Relaxed structures: Pm-3n Nb3Ge(100) on Pnma Ni2Si(001)

3 cells of Nb3Ge(100) on 4 of Ni2Si(001), with [010] along [100]; the film is strained by −4.0% and −4.3% in the plane and +3.3% along its normal. The learned potential PET-MAD placed the film on the substrate, for up to three pairs of terminations. DFT then relaxed up to 6 Å on each side of the interface, with the rest of the substrate held and the rest of the film rigid, and the same atoms of each slab alone.

The interface (15 Ge, 45 Nb, 64 Ni and 32 Si atoms), relaxed in r2SCAN+rVV10:
156
Lattice="0 4.9128 0 -14.7919 0 0 0 0 40.32" pbc="T T F"
Ni -13.867 1.605 7.312
Ni -10.169 1.605 7.312
Ni -6.471 1.605 7.312
Ni -2.773 1.605 7.312
Si -13.867 3.96 7.521
Si -10.169 3.96 7.521
Si -6.471 3.96 7.521
Si -2.773 3.96 7.521
Ni -12.019 0.251 8.25
Ni -8.322 0.251 8.25
Ni -4.624 0.251 8.25
Ni -0.926 0.251 8.25
Ni -12.019 2.745 8.614
Ni -8.321 2.745 8.614
Ni -4.623 2.745 8.614
Ni -0.925 2.745 8.614
Si -13.866 1.534 9.48
Si -10.168 1.534 9.48
Si -6.47 1.534 9.48
Si -2.772 1.534 9.48
Ni -13.868 4.099 9.82
Ni -10.17 4.099 9.82
Ni -6.472 4.099 9.82
Ni -2.774 4.099 9.82
Ni -12.017 0.856 10.652
Ni -8.319 0.856 10.652
Ni -4.621 0.856 10.652
Ni -0.923 0.856 10.652
Si -12.017 3.449 10.983
Si -8.319 3.449 10.983
Si -4.621 3.449 10.983
Si -0.923 3.449 10.983
Ni -13.867 2.253 11.705
Ni -10.169 2.253 11.705
Ni -6.471 2.253 11.705
Ni -2.773 2.253 11.705
Ni -13.867 4.702 12.267
Ni -10.169 4.702 12.267
Ni -6.471 4.702 12.267
Ni -2.773 4.702 12.267
Si -12.018 1.026 12.914
Si -8.32 1.026 12.914
Si -4.622 1.026 12.914
Si -0.924 1.026 12.914
Ni -12.018 3.296 13.294
Ni -8.32 3.296 13.294
Ni -4.622 3.296 13.294
Ni -0.924 3.296 13.294
Ni -13.867 1.616 14.131
Ni -10.169 1.616 14.131
Ni -6.471 1.616 14.131
Ni -2.773 1.616 14.131
Si -13.867 3.886 14.511
Si -10.169 3.886 14.511
Si -6.471 3.886 14.511
Si -2.773 3.886 14.511
Ni -12.019 0.224 15.177
Ni -8.327 0.221 15.186
Ni -4.624 0.234 15.157
Ni -0.91 0.241 15.156
Ni -12.018 2.663 15.785
Ni -8.325 2.66 15.781
Ni -4.592 2.693 15.761
Ni -0.883 2.701 15.795
Si -13.856 1.438 16.428
Si -6.446 1.427 16.416
Si -2.73 1.432 16.368
Si -10.173 1.406 16.462
Ni -6.474 4.064 16.741
Ni -2.714 4.139 16.728
Ni -10.188 4.045 16.752
Ni -13.841 4.088 16.817
Ni -4.567 0.95 17.643
Ni -12.044 0.893 17.725
Ni -8.284 0.932 17.715
Ni -0.888 0.902 17.686
Si -4.561 3.605 17.988
Si -12.03 3.498 18.133
Si -8.313 3.535 18.076
Si -0.881 3.616 18.133
Ni -2.709 2.372 18.446
Ni -6.375 2.302 18.65
Ni -13.93 2.228 18.724
Ni -10.165 2.313 18.686
Ni -10.158 4.829 19.027
Ni -6.385 4.757 19.028
Ni -2.754 4.79 19.098
Ni -13.858 4.589 19.297
Si -7.911 1.139 20.113
Si -12.419 1.204 20.112
Ni -4.307 3.356 20.322
Si -2.861 1.566 20.435
Ni -1.261 3.336 20.418
Ni -11.559 3.423 20.48
Ni -8.84 3.417 20.483
Si -6.548 3.336 20.708
Nb -0.301 1.049 20.989
Nb -5.336 0.959 21.126
Nb -10.157 1.095 21.227
Nb -2.785 4.733 22.399
Nb -12.734 4.747 22.459
Nb -12.619 2.23 22.722
Nb -7.72 2.216 22.723
Ge -0.312 3.445 22.659
Ge -10.177 3.52 22.691
Nb -7.7 4.724 22.682
Nb -2.76 2.244 22.836
Ge -5.196 3.455 22.824
Nb -0.325 0.997 23.828
Nb -10.227 1.036 23.921
Nb -5.241 0.999 23.915
Nb -11.422 3.494 25.232
Nb -1.528 3.485 25.216
Ge -12.685 1.023 25.328
Ge -7.729 1.026 25.328
Nb -13.945 3.473 25.324
Nb -9.004 3.485 25.325
Nb -6.463 3.478 25.279
Ge -2.799 1.013 25.359
Nb -4.037 3.482 25.362
Nb -10.213 1.038 26.593
Nb -5.274 1.035 26.613
Nb -0.343 1.037 26.584
Nb -12.671 2.25 27.94
Nb -7.74 2.25 27.94
Nb -2.81 2.25 27.94
Ge -10.206 3.489 27.939
Ge -5.275 3.489 27.939
Ge -0.344 3.489 27.939
Nb -12.669 4.731 27.942
Nb -7.738 4.731 27.942
Nb -2.808 4.731 27.942
Nb -10.203 1.033 29.285
Nb -5.273 1.033 29.285
Nb -0.342 1.033 29.285
Ge -12.67 1.03 30.526
Ge -7.739 1.03 30.526
Ge -2.809 1.03 30.526
Nb -13.912 3.488 30.563
Nb -11.427 3.487 30.56
Nb -8.981 3.488 30.563
Nb -6.497 3.487 30.56
Nb -4.05 3.488 30.563
Nb -1.566 3.487 30.56
Nb -10.201 1.032 31.995
Nb -5.271 1.032 31.995
Nb -0.34 1.032 31.995
Nb -12.67 2.221 33.091
Nb -7.739 2.221 33.091
Nb -2.809 2.221 33.091
Ge -10.203 3.488 33.055
Ge -5.273 3.488 33.055
Ge -0.342 3.488 33.055
Nb -12.671 4.761 33.099
Nb -7.74 4.761 33.099
Nb -2.809 4.761 33.099

The strained slab of Pm-3n Nb3Ge(100) alone (15 Ge and 45 Nb atoms), relaxed in r2SCAN+rVV10:
60
Lattice="0 4.9128 0 -14.7919 0 0 0 0 25.6" pbc="T T F"
Nb -9.941 1.049 6.936
Nb -5.009 1.049 6.936
Nb -0.077 1.05 6.936
Nb -12.403 2.232 8.237
Nb -7.472 2.232 8.235
Nb -2.541 2.232 8.238
Ge -9.938 3.506 8.181
Ge -5.007 3.506 8.181
Ge -0.076 3.506 8.181
Nb -12.403 4.781 8.246
Nb -7.472 4.781 8.248
Nb -2.542 4.781 8.246
Nb -9.937 1.051 9.452
Nb -5.006 1.05 9.452
Nb -0.076 1.051 9.452
Nb -13.661 3.507 10.817
Nb -11.145 3.507 10.815
Nb -8.73 3.507 10.817
Nb -6.214 3.506 10.815
Nb -3.799 3.507 10.816
Nb -1.284 3.507 10.815
Ge -12.403 1.051 10.861
Ge -7.472 1.051 10.861
Ge -2.542 1.051 10.861
Nb -9.938 1.049 12.142
Nb -5.008 1.049 12.143
Nb -0.077 1.049 12.143
Nb -12.404 2.266 13.474
Nb -7.473 2.266 13.474
Nb -2.542 2.266 13.474
Ge -9.938 3.505 13.474
Ge -5.008 3.505 13.474
Ge -0.077 3.505 13.474
Nb -12.401 4.747 13.477
Nb -7.471 4.747 13.477
Nb -2.54 4.747 13.477
Nb -9.936 1.049 14.82
Nb -5.005 1.049 14.82
Nb -0.075 1.049 14.82
Ge -12.403 1.046 16.061
Ge -7.472 1.046 16.061
Ge -2.541 1.046 16.061
Nb -13.644 3.504 16.098
Nb -11.16 3.503 16.095
Nb -8.714 3.504 16.098
Nb -6.229 3.503 16.095
Nb -3.783 3.504 16.098
Nb -1.299 3.503 16.095
Nb -9.934 1.048 17.53
Nb -5.003 1.048 17.53
Nb -0.073 1.048 17.53
Nb -12.402 2.237 18.626
Nb -7.472 2.237 18.626
Nb -2.541 2.237 18.626
Ge -9.936 3.504 18.59
Ge -5.005 3.504 18.59
Ge -0.075 3.504 18.59
Nb -12.403 4.777 18.634
Nb -7.472 4.777 18.634
Nb -2.542 4.777 18.634

The interface (15 Ge, 45 Nb, 64 Ni and 32 Si atoms), relaxed in r2SCAN+rVV10:
156
Lattice="0 4.9128 0 -14.7919 0 0 0 0 40.32" pbc="T T F"
Ni -13.869 4.707 7.267
Ni -10.171 4.707 7.267
Ni -6.473 4.707 7.267
Ni -2.775 4.707 7.267
Si -12.019 0.964 7.751
Si -8.322 0.964 7.751
Si -4.623 0.964 7.751
Si -0.926 0.964 7.751
Ni -12.021 3.278 8.13
Ni -8.323 3.278 8.13
Ni -4.625 3.278 8.13
Ni -0.927 3.278 8.13
Ni -13.869 1.688 8.924
Ni -10.171 1.688 8.924
Ni -6.473 1.688 8.924
Ni -2.775 1.688 8.924
Si -13.868 3.917 9.35
Si -10.17 3.917 9.35
Si -6.472 3.917 9.35
Si -2.774 3.917 9.35
Ni -12.021 0.258 10.039
Ni -8.323 0.258 10.039
Ni -4.625 0.258 10.039
Ni -0.927 0.258 10.039
Ni -12.019 2.707 10.591
Ni -8.322 2.707 10.591
Ni -4.624 2.707 10.591
Ni -0.926 2.707 10.591
Si -13.868 1.476 11.229
Si -10.17 1.476 11.229
Si -6.472 1.476 11.229
Si -2.774 1.476 11.229
Ni -13.869 4.104 11.623
Ni -10.171 4.104 11.623
Ni -6.473 4.104 11.623
Ni -2.775 4.104 11.623
Ni -12.018 0.84 12.456
Ni -8.32 0.84 12.456
Ni -4.622 0.84 12.456
Ni -0.924 0.84 12.456
Si -12.018 3.483 12.836
Si -8.32 3.483 12.836
Si -4.622 3.483 12.836
Si -0.924 3.483 12.836
Ni -13.867 2.246 13.483
Ni -10.169 2.246 13.483
Ni -6.471 2.246 13.483
Ni -2.773 2.246 13.483
Ni -13.867 4.702 14.09
Ni -10.169 4.702 14.09
Ni -6.471 4.702 14.09
Ni -2.773 4.702 14.09
Si -12.018 1.026 14.737
Si -8.32 1.026 14.737
Si -4.622 1.026 14.737
Si -0.924 1.026 14.737
Ni -8.32 3.3 15.016
Ni -12.058 3.302 15.122
Ni -4.582 3.302 15.122
Ni -0.924 3.302 15.153
Ni -10.218 1.573 15.934
Ni -6.422 1.573 15.935
Ni -13.881 1.626 16
Ni -2.76 1.627 16
Si -10.214 3.855 16.306
Si -6.427 3.855 16.307
Si -13.89 3.901 16.406
Si -2.75 3.901 16.406
Ni -8.32 0.097 16.846
Ni -12.053 0.239 17.03
Ni -4.587 0.239 17.03
Ni -0.924 0.239 17.062
Ni -8.32 2.531 17.219
Ni -12.05 2.696 17.6
Ni -4.589 2.696 17.6
Ni -0.924 2.693 17.699
Si -10.209 1.549 18.221
Si -6.431 1.549 18.221
Si -13.849 1.401 18.337
Si -2.79 1.401 18.337
Ni -10.28 4.167 18.62
Ni -6.36 4.167 18.62
Ni -13.784 4.056 18.748
Ni -2.855 4.056 18.747
Ni -8.32 0.851 19.121
Si -8.32 3.361 19.192
Ni -0.924 0.826 19.594
Ni -11.923 0.948 19.592
Ni -4.716 0.948 19.592
Si -0.924 3.526 20.023
Si -11.772 3.246 20.09
Si -4.867 3.246 20.089
Ni -13.903 2.273 20.517
Ni -2.736 2.273 20.517
Ni -9.735 2.274 20.553
Ni -6.903 2.274 20.553
Nb -8.319 4.714 21.319
Nb -13.472 4.75 21.307
Nb -3.167 4.75 21.306
Nb -0.923 1.117 22.449
Nb -10.922 1.036 22.478
Nb -5.717 1.036 22.479
Ge -8.319 2.257 22.728
Nb -10.766 3.555 22.79
Nb -5.872 3.555 22.789
Ge -13.273 2.347 22.878
Ge -3.365 2.347 22.878
Nb -0.923 3.59 22.868
Nb -8.319 4.752 23.939
Nb -13.231 4.8 23.998
Nb -3.407 4.8 23.997
Nb -9.526 2.314 25.318
Nb -7.113 2.315 25.319
Nb -14.457 2.341 25.375
Nb -12.042 2.34 25.383
Nb -4.596 2.339 25.382
Nb -2.181 2.341 25.376
Ge -10.783 4.786 25.372
Ge -5.856 4.786 25.372
Ge -0.923 4.806 25.402
Nb -8.319 4.763 26.637
Nb -13.251 4.777 26.67
Nb -3.387 4.777 26.67
Nb -10.786 1.079 28.002
Nb -5.855 1.079 28.002
Nb -0.924 1.079 28.002
Ge -13.251 2.318 28.002
Ge -8.32 2.318 28.002
Ge -3.389 2.318 28.002
Nb -10.783 3.56 28.005
Nb -5.853 3.56 28.005
Nb -0.922 3.56 28.005
Nb -13.249 4.775 29.348
Nb -8.318 4.775 29.348
Nb -3.387 4.775 29.348
Nb -14.473 2.316 30.622
Nb -12.026 2.317 30.626
Nb -9.542 2.316 30.622
Nb -7.096 2.317 30.626
Nb -4.611 2.316 30.622
Nb -2.165 2.317 30.626
Ge -10.785 4.772 30.588
Ge -5.854 4.772 30.588
Ge -0.923 4.772 30.588
Nb -13.247 4.773 32.058
Nb -8.316 4.773 32.058
Nb -3.385 4.773 32.058
Ge -13.249 2.317 33.118
Ge -8.318 2.317 33.118
Ge -3.387 2.317 33.118
Nb -10.784 1.05 33.154
Nb -5.854 1.05 33.154
Nb -0.923 1.05 33.154
Nb -10.785 3.59 33.162
Nb -5.854 3.59 33.162
Nb -0.924 3.59 33.162

The interface (15 Ge, 45 Nb, 64 Ni and 32 Si atoms), relaxed in r2SCAN+rVV10:
156
Lattice="0 4.9128 0 -14.7919 0 0 0 0 40.32" pbc="T T F"
Ni -13.869 4.707 6.971
Ni -10.171 4.707 6.971
Ni -6.473 4.707 6.971
Ni -2.775 4.707 6.971
Si -12.019 0.964 7.455
Si -8.322 0.964 7.455
Si -4.623 0.964 7.455
Si -0.926 0.964 7.455
Ni -12.021 3.278 7.834
Ni -8.323 3.278 7.834
Ni -4.625 3.278 7.834
Ni -0.927 3.278 7.834
Ni -13.869 1.688 8.628
Ni -10.171 1.688 8.628
Ni -6.473 1.688 8.628
Ni -2.775 1.688 8.628
Si -13.868 3.917 9.054
Si -10.17 3.917 9.054
Si -6.472 3.917 9.054
Si -2.774 3.917 9.054
Ni -12.021 0.258 9.743
Ni -8.323 0.258 9.743
Ni -4.625 0.258 9.743
Ni -0.927 0.258 9.743
Ni -12.019 2.707 10.296
Ni -8.322 2.707 10.296
Ni -4.624 2.707 10.296
Ni -0.926 2.707 10.296
Si -13.868 1.476 10.934
Si -10.17 1.476 10.934
Si -6.472 1.476 10.934
Si -2.774 1.476 10.934
Ni -13.869 4.104 11.327
Ni -10.171 4.104 11.327
Ni -6.473 4.104 11.327
Ni -2.775 4.104 11.327
Ni -12.018 0.84 12.16
Ni -8.32 0.84 12.16
Ni -4.622 0.84 12.16
Ni -0.924 0.84 12.16
Si -12.018 3.483 12.54
Si -8.32 3.483 12.54
Si -4.622 3.483 12.54
Si -0.924 3.483 12.54
Ni -13.867 2.246 13.187
Ni -10.169 2.246 13.187
Ni -6.471 2.246 13.187
Ni -2.773 2.246 13.187
Ni -13.867 4.702 13.795
Ni -10.169 4.702 13.795
Ni -6.471 4.702 13.795
Ni -2.773 4.702 13.795
Si -12.018 1.026 14.441
Si -8.32 1.026 14.441
Si -4.622 1.026 14.441
Si -0.924 1.026 14.441
Ni -12.029 3.307 14.821
Ni -8.32 3.305 14.82
Ni -4.622 3.305 14.82
Ni -0.913 3.307 14.821
Ni -10.172 1.637 15.641
Ni -6.471 1.643 15.609
Ni -2.77 1.636 15.641
Ni -13.867 1.627 15.678
Si -13.867 3.893 16.092
Si -10.176 3.884 16.055
Si -6.471 3.876 16.085
Si -2.765 3.884 16.056
Ni -8.325 0.215 16.644
Ni -4.616 0.215 16.645
Ni -12.02 0.225 16.689
Ni -0.922 0.224 16.689
Ni -12.025 2.685 17.287
Ni -8.291 2.675 17.317
Ni -4.649 2.675 17.317
Ni -0.915 2.685 17.287
Si -6.47 1.305 17.794
Si -10.17 1.409 17.888
Si -2.77 1.409 17.889
Si -13.866 1.479 17.998
Ni -10.135 4.087 18.343
Ni -2.805 4.087 18.343
Ni -13.865 4.136 18.428
Ni -6.469 4.069 18.412
Ni -8.346 0.751 19.117
Ni -4.593 0.75 19.117
Ni -12.01 0.889 19.192
Ni -0.929 0.889 19.191
Si -11.97 3.458 19.47
Si -0.969 3.458 19.468
Si -8.301 3.424 19.669
Si -4.637 3.423 19.672
Ni -6.47 2.051 19.878
Ni -10.084 2.214 20.05
Ni -2.854 2.213 20.053
Ni -13.865 2.38 20.326
Nb -10.171 4.804 21.292
Nb -2.76 4.803 21.293
Nb -7.715 0.297 21.654
Nb -5.213 0.301 21.657
Nb -12.678 4.871 21.694
Nb -0.251 4.87 21.691
Ge -11.518 2.377 21.843
Ge -1.412 2.375 21.842
Ge -6.464 2.778 22.011
Nb -8.986 2.537 22.715
Nb -3.943 2.538 22.718
Nb -13.861 2.435 22.947
Ge -8.925 0.096 24.241
Ge -4.003 0.096 24.242
Nb -11.368 3.703 24.223
Nb -1.559 3.702 24.223
Ge -13.86 0.008 24.308
Nb -11.382 1.267 24.306
Nb -1.548 1.266 24.305
Nb -6.465 1.37 24.301
Nb -6.464 3.816 24.346
Nb -8.923 2.549 25.526
Nb -4.005 2.549 25.526
Nb -13.86 2.494 25.587
Nb -12.641 0.067 26.898
Nb -10.149 0.071 26.896
Nb -7.711 0.067 26.898
Nb -5.218 0.071 26.896
Nb -2.78 0.067 26.898
Nb -0.287 0.071 26.896
Ge -11.394 2.526 26.897
Ge -6.464 2.526 26.897
Ge -1.533 2.526 26.897
Nb -13.859 2.524 28.234
Nb -8.928 2.524 28.234
Nb -3.998 2.524 28.234
Ge -13.862 0.068 29.5
Ge -8.932 0.068 29.5
Ge -4.001 0.068 29.5
Nb -11.396 1.304 29.548
Nb -6.466 1.304 29.548
Nb -1.535 1.304 29.548
Nb -11.396 3.745 29.548
Nb -6.465 3.745 29.548
Nb -1.535 3.745 29.548
Nb -13.86 2.525 30.928
Nb -8.929 2.525 30.928
Nb -3.999 2.525 30.928
Nb -10.115 0.071 32.147
Nb -5.185 0.071 32.147
Nb -0.254 0.071 32.147
Ge -11.397 2.527 32.124
Ge -6.467 2.527 32.124
Ge -1.536 2.527 32.124
Nb -12.679 0.07 32.157
Nb -7.748 0.07 32.157
Nb -2.818 0.07 32.157
Nb -13.866 2.527 33.419
Nb -8.935 2.527 33.419
Nb -4.005 2.527 33.419

The strained slab of Pm-3n Nb3Ge(100) alone (15 Ge and 45 Nb atoms), relaxed in r2SCAN+rVV10:
60
Lattice="0 4.9128 0 -14.7919 0 0 0 0 25.6" pbc="T T F"
Ge -11.393 2.567 6.927
Ge -6.463 2.567 6.927
Ge -1.532 2.567 6.927
Nb -12.678 0.11 6.983
Nb -10.105 0.111 6.978
Nb -7.748 0.11 6.983
Nb -5.175 0.111 6.978
Nb -2.817 0.11 6.983
Nb -0.244 0.111 6.978
Nb -13.859 2.567 8.004
Nb -8.928 2.567 8.004
Nb -3.997 2.567 8.004
Ge -13.858 0.11 9.539
Ge -8.928 0.11 9.539
Ge -3.997 0.11 9.539
Nb -11.394 1.353 9.491
Nb -6.464 1.353 9.49
Nb -1.533 1.353 9.491
Nb -11.391 3.78 9.491
Nb -6.461 3.78 9.491
Nb -1.53 3.78 9.491
Nb -13.858 2.567 10.802
Nb -8.927 2.567 10.802
Nb -3.996 2.567 10.802
Nb -12.639 0.108 12.116
Nb -10.146 0.112 12.115
Nb -7.708 0.108 12.116
Nb -5.216 0.112 12.115
Nb -2.778 0.108 12.116
Nb -0.285 0.112 12.115
Ge -11.392 2.567 12.116
Ge -6.461 2.567 12.116
Ge -1.531 2.567 12.116
Nb -13.856 2.565 13.453
Nb -8.926 2.565 13.453
Nb -3.995 2.565 13.453
Ge -13.86 0.109 14.719
Ge -8.929 0.109 14.719
Ge -3.999 0.109 14.719
Nb -11.394 1.345 14.766
Nb -6.463 1.345 14.766
Nb -1.533 1.345 14.766
Nb -11.394 3.787 14.766
Nb -6.463 3.787 14.766
Nb -1.532 3.787 14.766
Nb -13.858 2.566 16.146
Nb -8.927 2.566 16.146
Nb -3.996 2.566 16.146
Ge -11.395 2.568 17.342
Ge -6.464 2.568 17.342
Ge -1.534 2.568 17.342
Nb -12.677 0.111 17.375
Nb -10.113 0.112 17.366
Nb -7.746 0.111 17.375
Nb -5.182 0.112 17.366
Nb -2.815 0.111 17.375
Nb -0.252 0.112 17.366
Nb -13.863 2.568 18.637
Nb -8.933 2.568 18.637
Nb -4.002 2.568 18.637
